Relaxed structures from a DFT study of the gas-phase insertion MoOCl4 + SiH2 → MoO(SiH2Cl)Cl3

They can include metastable forms and fragments. Learned potentials proposed many of the starting structures.

A free molecule (4 Cl, 2 H, 1 Mo, 1 O and 1 Si atoms, singlet), relaxed in ωB97X-D3(BJ):
9
pbc="F F F"
Mo -0.887 0.718 -0.495
Cl -0.942 -1.278 -1.581
Cl 0.445 2.054 0.771
Cl -0.702 1.969 -2.376
O -2.265 0.665 0.392
Si 0.705 -0.831 0.763
H 1.024 -0.36 2.126
H 0.242 -2.232 0.808
Cl 2.379 -0.705 -0.409

The reactants' complex (4 Cl, 2 H, 1 Mo, 1 O and 1 Si atoms, singlet), relaxed in ωB97X-D3(BJ):
9
pbc="F F F"
Mo -0.819 -0.094 0.521
Cl -0.922 1.355 2.223
Cl 0.365 -1.589 1.753
Cl 0.005 -1.355 -1.399
Cl -1.14 1.562 -0.981
O -2.26 -0.875 0.499
Si 1.979 -0.275 -0.905
H 1.146 0.476 0.22
H 1.646 0.794 -1.932
